Relaxed point defects in CsIrS2O8 (C2/m)

Each is one defect in a periodic cell, named by the atoms that it adds and removes. Nearby atoms may have rearranged, and its site needn't be the most stable one. Unless it was free, the lattice is the bulk crystal's, which may come from another functional.

Ir in place of one O atom (Cs4Ir5O31S8, charge +3), loosely relaxed in r2SCAN:
48
Lattice="-8.069 -5.231 0.0978 8.069 -5.231 -0.0978 -1.0993 -5.231 8.6063" pbc="T T T"
Cs -4.04 -7.793 0.096
Cs -4.007 -2.662 0.079
O 1.179 -8.022 1.421
O 5.081 -5.209 1.486
O 1.198 -2.433 1.457
O -2.692 -5.318 1.661
S 0.519 -7.952 2.68
S 4.392 -5.218 2.742
S 0.516 -2.518 2.704
O -0.587 -11.977 2.795
O 3.818 -9.232 2.848
O -0.574 -8.96 2.789
O 3.507 -6.435 2.822
O -4.568 -9.231 2.926
S -3.348 -5.222 2.92
O 0.014 -3.863 2.945
O 0.04 -6.609 2.957
O -4.398 -6.339 3.066
Ir 1.587 -10.465 3.878
O 1.548 -8.42 3.85
O -6.567 -7.308 4.003
O -2.822 -10.448 4.054
O -2.502 -5.232 4.113
Ir -0.759 -10.469 4.221
Ir 3.51 -7.844 4.306
Ir -4.563 -7.847 4.421
Ir -0.473 -5.232 4.4
O 5.5 -7.768 4.537
O -2.562 -7.902 4.632
O 1.516 -5.226 4.655
O -0.765 -11.841 5.682
O -0.742 -9.067 5.672
S -1.694 -13.035 5.84
S 2.584 -10.458 5.812
O -4.767 -9.281 5.849
O 3.476 -9.235 5.811
S -1.683 -7.889 5.836
O -0.821 -6.657 5.815
O 3.232 -6.48 5.783
O -0.83 -3.798 5.806
O -4.596 -6.458 5.915
S -5.688 -10.468 5.962
O 1.777 -10.459 6.998
O -2.342 -12.954 7.109
O -2.335 -7.973 7.104
O -6.357 -10.441 7.226
Cs 6.662 -10.468 8.391
Cs -0.967 -10.458 8.568

Ir in place of one O atom (Cs4Ir5O31S8, charge -1), loosely relaxed in r2SCAN:
48
Lattice="-8.069 -5.231 0.0978 8.069 -5.231 -0.0978 -1.0993 -5.231 8.6063" pbc="T T T"
Cs 4.017 -2.681 -0.039
O 1.561 -7.569 1.344
O -2.844 -5.32 1.448
O 1.257 -2.792 1.544
O 5.458 -5.006 1.665
Ir -0.949 -8.895 2.324
S 0.676 -7.634 2.532
O -0.183 -11.789 2.743
O 3.764 -9.264 2.714
O 3.893 -6.492 2.673
O 0.229 -6.133 2.652
S -3.455 -5.267 2.756
S 0.564 -2.614 2.8
O -4.388 -6.445 2.88
S 4.62 -5.214 2.863
O -4.466 -9.36 3.03
O -0.481 -3.667 2.979
O 1.501 -7.881 3.801
O -2.537 -5.275 3.899
O -6.637 -7.876 4.095
O -2.667 -10.496 4.2
Ir 3.486 -7.854 4.195
Ir -0.618 -10.475 4.293
Ir -0.522 -5.223 4.293
Ir -4.622 -7.825 4.401
O 1.43 -10.458 4.565
O 5.499 -7.874 4.646
O -2.615 -7.769 4.724
O 1.47 -5.178 4.728
O -0.631 -6.791 5.639
O 3.156 -9.196 5.702
O 3.278 -6.429 5.689
S 2.281 -10.415 5.756
O -0.962 -9.163 5.838
S -1.669 -7.846 5.848
O -4.856 -6.371 5.826
O -0.687 -12.188 5.886
S -5.669 -10.463 5.949
O -4.804 -9.228 5.899
S -1.74 -13.216 5.966
O -1.097 -4.12 5.959
O 1.618 -10.411 7.038
O -2.475 -13.117 7.214
O -2.267 -7.693 7.159
O -6.242 -10.51 7.274
Cs -1.191 -10.499 8.5
Cs -5.049 -7.791 8.628
Cs -8.767 -10.657 8.686

Ir in place of one O atom (Cs4Ir5O31S8, charge +2, atomic moments summing to 1 μB), loosely relaxed in r2SCAN:
48
Lattice="-8.069 -5.231 0.0978 8.069 -5.231 -0.0978 -1.0993 -5.231 8.6063" pbc="T T T"
Cs -4.057 -7.79 0.096
O 1.182 -8.069 1.432
O 5.06 -5.228 1.462
O 1.21 -2.378 1.486
O -2.659 -5.477 1.657
O 4.022 -9.129 2.702
S 0.527 -7.968 2.696
S 4.367 -5.216 2.722
S 0.516 -2.508 2.727
O -0.61 -11.994 2.829
O -0.599 -8.943 2.809
O 3.467 -6.424 2.801
O -4.563 -9.209 2.882
O 0.063 -6.604 2.927
S -3.328 -5.21 2.89
O 0.025 -3.873 2.903
O -4.472 -6.213 3.129
Ir 1.59 -10.484 3.93
O 1.508 -8.402 3.878
O -2.849 -10.455 4.025
O -6.61 -7.348 4.051
O -2.496 -5.256 4.099
Ir -0.761 -10.457 4.236
Ir 3.516 -7.873 4.263
Ir -4.572 -7.841 4.421
Ir -0.47 -5.231 4.378
O 5.508 -7.772 4.547
O -2.569 -7.897 4.647
O 1.522 -5.185 4.638
O -0.78 -11.827 5.714
O -0.763 -9.066 5.697
S -1.693 -13.035 5.843
S 2.609 -10.459 5.842
O -4.739 -9.322 5.84
O 3.517 -9.252 5.808
S -1.69 -7.876 5.841
O -0.819 -6.652 5.81
O 3.166 -6.53 5.781
O -0.815 -3.791 5.796
S -5.69 -10.482 5.945
O -4.599 -6.475 5.96
O 1.814 -10.424 7.043
O -2.334 -12.977 7.121
O -2.329 -7.947 7.121
O -6.371 -10.435 7.207
Cs 6.654 -10.462 8.395
Cs -0.961 -10.464 8.575
Cs -5.136 -7.896 8.648

Ir in place of one Cs atom (Cs3Ir5O32S8, charge +2), loosely relaxed in r2SCAN:
48
Lattice="-8.069 -5.231 0.0978 8.069 -5.231 -0.0978 -1.0993 -5.231 8.6063" pbc="T T T"
Cs -0.102 -5.229 0.024
Ir -0.719 -10.46 1.343
O 1.21 -7.818 1.425
O 5.351 -5.24 1.418
O 1.208 -2.645 1.423
O -2.716 -5.229 1.58
S 0.626 -7.806 2.722
S 0.626 -2.654 2.722
O -0.184 -11.724 2.832
O -4.303 -9.256 2.841
O 3.745 -9.259 2.779
O -0.187 -9.196 2.834
O 3.754 -6.429 2.753
S -3.417 -5.23 2.831
S 4.608 -5.231 2.773
O -0.396 -6.75 2.88
O -4.323 -6.431 2.877
O -0.399 -3.706 2.884
O 1.483 -7.844 3.906
O -2.552 -10.464 3.998
O -6.584 -7.849 4.001
O -2.589 -5.23 4.057
Ir 3.501 -7.881 4.248
Ir -4.566 -7.812 4.345
Ir -0.561 -5.229 4.308
Ir -0.562 -10.462 4.442
O 1.478 -5.231 4.523
O 5.504 -7.846 4.572
O 1.436 -10.46 4.687
O -2.564 -7.847 4.666
O 3.243 -9.249 5.734
O -0.687 -6.714 5.684
O 3.252 -6.43 5.673
O -0.689 -3.75 5.692
S -5.729 -10.462 5.837
O -4.816 -9.264 5.769
O -4.831 -6.449 5.833
S -1.701 -13.122 5.887
O -0.917 -11.822 5.933
S 2.362 -10.462 5.851
O -0.919 -9.102 5.934
S -1.701 -7.802 5.884
O -2.371 -13.27 7.144
O -6.413 -10.462 7.092
O 1.742 -10.46 7.143
O -2.372 -7.648 7.14
Cs 2.821 -7.718 8.472
Cs -5.251 -7.975 8.568

Ir in place of one Cs atom (Cs3Ir5O32S8, charge +1, atomic moments summing to 0.9 μB), loosely relaxed in r2SCAN:
48
Lattice="-8.069 -5.231 0.0978 8.069 -5.231 -0.0978 -1.0993 -5.231 8.6063" pbc="T T T"
Ir -0.347 -10.475 1.267
O 1.171 -7.885 1.412
O 1.157 -2.566 1.403
O 5.385 -5.236 1.482
O -2.737 -5.233 1.553
S 0.593 -7.823 2.719
S 0.592 -2.64 2.716
O -0.338 -11.799 2.815
O 3.753 -9.25 2.774
O -0.328 -9.127 2.813
O -0.368 -6.703 2.841
O 3.761 -6.433 2.767
S -3.426 -5.228 2.817
S 4.64 -5.229 2.752
O -0.363 -3.764 2.838
O -4.296 -9.246 2.855
O -4.328 -6.428 2.879
O 1.464 -7.868 3.883
O -6.602 -7.822 3.972
O -2.573 -5.232 4.026
O -2.609 -10.461 4.069
Ir 3.492 -7.859 4.255
Ir -0.543 -5.231 4.3
Ir -0.597 -10.462 4.402
Ir -4.575 -7.831 4.351
O 5.502 -7.865 4.597
O 1.485 -5.228 4.559
O 1.421 -10.464 4.651
O -2.565 -7.827 4.695
O 3.217 -9.253 5.734
O -0.687 -6.701 5.701
O 3.237 -6.438 5.719
O -0.692 -3.764 5.706
S 2.334 -10.463 5.825
O -4.822 -9.26 5.809
O -4.857 -6.446 5.838
S -1.692 -13.124 5.892
O -0.896 -11.832 5.907
S -5.728 -10.461 5.875
O -0.9 -9.094 5.91
S -1.69 -7.8 5.893
O -6.416 -10.455 7.133
O 1.68 -10.459 7.106
O -2.34 -13.255 7.167
O -2.336 -7.663 7.168
Cs 2.878 -7.797 8.509
Cs -1.192 -10.467 8.605
Cs -5.19 -7.894 8.609

S in place of one O atom (Cs4Ir4O31S9, charge +2), loosely relaxed in r2SCAN:
48
Lattice="-8.069 -5.231 0.0978 8.069 -5.231 -0.0978 -1.0993 -5.231 8.6063" pbc="T T T"
Cs -3.995 -7.733 0.103
Cs -3.992 -2.723 0.103
O 1.255 -7.992 1.498
O 5.227 -5.228 1.463
O 1.254 -2.472 1.496
O -2.69 -5.23 1.599
S 0.568 -7.876 2.745
S 4.525 -5.231 2.713
S 0.569 -2.582 2.744
O 3.78 -9.26 2.815
O -0.125 -6.571 2.827
O 3.639 -6.449 2.769
O -0.123 -3.887 2.834
O -0.486 -11.974 2.852
O -4.434 -9.246 2.869
O -0.487 -8.946 2.855
O -4.287 -6.434 2.912
S -3.381 -5.23 2.855
O -2.711 -10.462 4.039
O 1.473 -8.025 3.976
O -6.592 -7.659 4.072
O -2.53 -5.231 4.063
Ir -0.653 -10.459 4.249
S 1.426 -10.461 4.163
Ir 3.494 -7.824 4.259
Ir -0.511 -5.23 4.321
Ir -4.571 -7.867 4.357
O 5.498 -7.831 4.51
O -2.567 -7.866 4.609
O 1.501 -5.226 4.583
O -0.853 -11.819 5.747
O 3.239 -6.438 5.74
O -0.794 -3.78 5.749
S -1.715 -13.064 5.82
O -4.827 -9.251 5.839
O 3.351 -9.235 5.786
O -0.843 -9.099 5.75
S -1.712 -7.858 5.822
O -0.797 -6.676 5.751
S -5.721 -10.459 5.9
S 2.54 -10.461 5.948
O -4.707 -6.449 5.88
O -2.386 -13.06 7.087
O -2.383 -7.865 7.089
O -6.413 -10.459 7.156
O 1.796 -10.464 7.164
Cs 6.885 -10.459 8.446
Cs -1.091 -10.461 8.593

S in place of one O atom (Cs4Ir4O31S9, charge -2), loosely relaxed in r2SCAN:
48
Lattice="-8.069 -5.231 0.0978 8.069 -5.231 -0.0978 -1.0993 -5.231 8.6063" pbc="T T T"
Cs 7.936 -5.212 -0.08
Cs -3.817 -7.845 0.133
Cs -3.886 -2.644 0.139
O 1.225 -7.943 1.412
O 1.238 -2.56 1.397
O -2.718 -5.276 1.501
O 5.194 -5.248 1.571
O 7.478 -6.886 2.614
O -0.174 -6.632 2.714
O -0.132 -3.989 2.697
S 0.541 -2.648 2.66
O 3.932 -9.218 2.78
O -0.779 -8.829 2.845
S 0.643 -8.042 2.774
O 3.542 -6.462 2.781
S -3.361 -5.261 2.796
S 4.431 -5.253 2.802
O -4.512 -9.255 2.897
O -4.273 -6.453 2.864
S 1.405 -10.133 3.247
Ir -0.665 -10.462 3.993
O -6.684 -7.724 3.967
O 1.461 -7.55 4.013
O -2.474 -5.344 3.96
O -2.865 -10.513 4.139
Ir -0.472 -5.319 4.241
Ir 3.422 -7.872 4.327
Ir -4.649 -7.801 4.397
O 5.484 -7.936 4.594
O -2.643 -7.874 4.739
O 1.503 -5.098 4.655
O -0.7 -11.942 5.554
O -0.745 -9.091 5.567
S -1.611 -13.096 5.791
S -1.646 -7.922 5.816
O -0.813 -6.671 5.772
O 3.173 -6.427 5.81
O -0.791 -3.888 5.772
O -4.85 -9.212 5.917
O 3.296 -9.204 5.875
O -4.73 -6.439 5.918
S -5.744 -10.421 5.961
S 2.349 -10.454 6.074
O -2.194 -12.973 7.116
O -6.436 -10.426 7.23
O -2.174 -8.025 7.161
O 2.245 -10.481 7.577
Cs -0.756 -10.591 8.578

S in place of one O atom (Cs4Ir4O31S9, charge +1, atomic moments summing to 0.8 μB), loosely relaxed in r2SCAN:
48
Lattice="-8.069 -5.231 0.0978 8.069 -5.231 -0.0978 -1.0993 -5.231 8.6063" pbc="T T T"
Cs -4.007 -7.756 0.105
Cs -4.004 -2.704 0.104
O 1.235 -7.947 1.489
O -2.708 -5.229 1.549
O 5.22 -5.228 1.461
O 1.234 -2.515 1.488
S 0.556 -7.829 2.749
S 4.528 -5.23 2.721
S 0.555 -2.629 2.748
O 3.792 -9.247 2.776
O -0.233 -6.565 2.77
O 3.637 -6.444 2.772
S -3.389 -5.23 2.815
O -0.236 -3.891 2.772
O -0.457 -11.968 2.862
O -4.436 -9.251 2.874
O -0.459 -8.949 2.865
O -4.276 -6.444 2.873
O -2.695 -10.462 4.03
O 1.434 -7.855 3.956
O -2.544 -5.231 4.024
O -6.635 -7.834 4.052
S 1.523 -10.461 4.179
Ir -0.628 -10.46 4.267
Ir 3.492 -7.829 4.263
Ir -0.531 -5.229 4.296
Ir -4.577 -7.861 4.362
O 5.503 -7.839 4.537
O -2.565 -7.854 4.636
O 1.486 -5.228 4.591
O 3.227 -6.439 5.746
S -1.698 -13.072 5.832
O -0.819 -11.842 5.756
O -4.839 -9.253 5.843
O 3.397 -9.233 5.827
O -0.816 -9.077 5.757
S -1.697 -7.849 5.832
O -0.796 -6.655 5.766
O -0.795 -3.803 5.766
S -5.735 -10.461 5.898
O -4.667 -6.453 5.923
S 2.564 -10.46 5.963
O -2.357 -13.057 7.108
O -2.355 -7.866 7.109
O -6.419 -10.46 7.164
O 1.814 -10.462 7.186
Cs 6.9 -10.46 8.48
Cs -1.082 -10.461 8.58

S in place of one O atom (Cs4Ir4O31S9, charge -1, atomic moments summing to 0.7 μB), loosely relaxed in r2SCAN:
48
Lattice="-8.069 -5.231 0.0978 8.069 -5.231 -0.0978 -1.0993 -5.231 8.6063" pbc="T T T"
Cs 7.964 -5.237 -0.053
Cs -3.9 -7.816 0.1
Cs -3.893 -2.663 0.101
O 1.248 -7.955 1.48
O -2.675 -5.239 1.504
O 5.222 -5.241 1.521
O 1.236 -2.537 1.468
O 3.87 -9.233 2.735
S 0.548 -7.805 2.732
O 7.523 -6.854 2.736
O -0.22 -6.512 2.68
O -0.243 -3.956 2.688
S 0.544 -2.671 2.729
O -0.552 -8.839 2.844
O -4.205 -6.478 2.829
O 3.578 -6.45 2.763
S -3.358 -5.242 2.774
S 4.475 -5.239 2.761
O -4.484 -9.254 2.862
S 1.562 -10.471 3.691
O 1.393 -7.711 3.943
O -6.671 -7.992 4.032
O -2.521 -5.248 3.987
O -2.801 -10.471 4.083
Ir -0.606 -10.461 4.119
Ir 3.432 -7.875 4.273
Ir -0.534 -5.24 4.261
Ir -4.634 -7.831 4.375
O 5.46 -7.863 4.579
O 1.476 -5.235 4.623
O -2.606 -7.85 4.686
O -0.719 -11.92 5.598
O -0.723 -9.03 5.616
S -1.664 -13.068 5.806
O 3.36 -9.234 5.819
S -1.663 -7.877 5.816
O -0.841 -6.619 5.782
O 3.185 -6.462 5.776
O -0.851 -3.87 5.789
S -5.757 -10.47 5.924
O -4.872 -9.256 5.865
O -4.717 -6.477 5.923
S 2.416 -10.468 5.998
O -2.248 -12.951 7.122
O -2.244 -7.979 7.135
O -6.441 -10.465 7.195
O 2.158 -10.465 7.475
Cs -0.804 -10.47 8.512

S in place of one O atom (Cs4Ir4O31S9, charge -3, atomic moments summing to 0.9 μB), loosely relaxed in r2SCAN:
48
Lattice="-8.069 -5.231 0.0978 8.069 -5.231 -0.0978 -1.0993 -5.231 8.6063" pbc="T T T"
Cs 7.913 -5.259 -0.087
Cs 4.061 -7.821 -0.008
Cs -3.669 -7.881 0.185
O 1.201 -7.933 1.375
O -2.492 -4.965 1.375
O 1.228 -2.526 1.398
O 5.164 -5.28 1.585
O -4.164 -6.237 2.521
O 7.433 -6.914 2.61
S -3.253 -5.106 2.608
O 4.04 -9.056 2.68
S 0.639 -8.05 2.746
O -0.178 -6.64 2.72
O -0.071 -4.014 2.685
S 0.532 -2.644 2.661
O -0.792 -8.839 2.794
O 3.485 -6.426 2.828
S 4.399 -5.237 2.819
O -4.51 -9.233 2.891
S 1.404 -10.143 3.184
O -2.421 -5.294 3.821
Ir -0.678 -10.454 3.965
O -6.734 -7.698 3.973
O 1.47 -7.568 3.976
O -2.874 -10.509 4.146
Ir -0.436 -5.312 4.246
Ir 3.426 -7.896 4.32
Ir -4.708 -7.783 4.411
O 5.488 -7.933 4.63
O -2.676 -7.848 4.764
O 1.527 -5.117 4.828
O -0.725 -9.046 5.513
O -0.716 -11.897 5.568
S -1.59 -13.082 5.804
O 3.396 -9.302 5.807
S -1.657 -7.903 5.798
O -0.845 -6.635 5.778
O -0.74 -3.851 5.76
O 3.016 -6.706 5.941
O -4.881 -6.499 6.005
S 2.328 -10.432 6.07
S -5.776 -10.613 6.169
O -4.781 -9.557 6.293
O -2.148 -12.983 7.143
O -2.142 -8.039 7.16
O -6.592 -10.717 7.369
O 2.168 -10.369 7.571
Cs -0.797 -10.53 8.564

S in place of one Ir atom (Cs4Ir3O32S9, charge +1), loosely relaxed in r2SCAN:
48
Lattice="-8.069 -5.231 0.0978 8.069 -5.231 -0.0978 -1.0993 -5.231 8.6063" pbc="T T T"
Cs 0.007 -5.154 0.001
O 5.406 -5.316 1.421
O 1.325 -7.718 1.456
O -2.768 -5.256 1.534
O 1.174 -2.375 1.547
O -0.392 -8.926 2.645
S 4.681 -5.31 2.648
S 0.55 -7.815 2.677
O 3.68 -9.336 2.76
O -0.258 -6.523 2.775
O 3.804 -6.484 2.757
S -3.442 -5.271 2.806
O -0.329 -3.744 2.832
S 0.62 -2.629 2.83
O -4.144 -9.302 2.936
O -4.276 -6.517 2.888
O -0.417 -11.772 3.032
O 1.388 -7.907 3.916
O -2.401 -10.631 3.998
O -2.571 -5.223 4.002
O -6.583 -7.884 4.079
Ir 3.39 -7.914 4.221
S -0.722 -10.752 4.25
Ir -0.546 -5.239 4.301
Ir -4.514 -7.861 4.41
O 5.427 -7.929 4.526
O 1.499 -10.597 4.592
O 1.486 -5.211 4.579
O -2.528 -7.872 4.717
O -0.83 -11.76 5.502
O 3.18 -9.27 5.724
O 3.187 -6.506 5.708
S -1.777 -13.117 5.779
S 2.337 -10.531 5.775
O -4.767 -9.335 5.841
O -0.798 -6.558 5.811
O -0.801 -3.744 5.775
S -5.722 -10.495 5.882
O -4.775 -6.478 5.873
O -0.823 -8.965 5.983
S -1.679 -7.794 5.959
O -2.318 -12.859 7.064
O -6.413 -10.481 7.145
O 1.676 -10.54 7.059
O -2.429 -7.636 7.187
Cs 2.903 -7.855 8.518
Cs -1.034 -15.593 8.593
Cs -5.147 -7.912 8.619
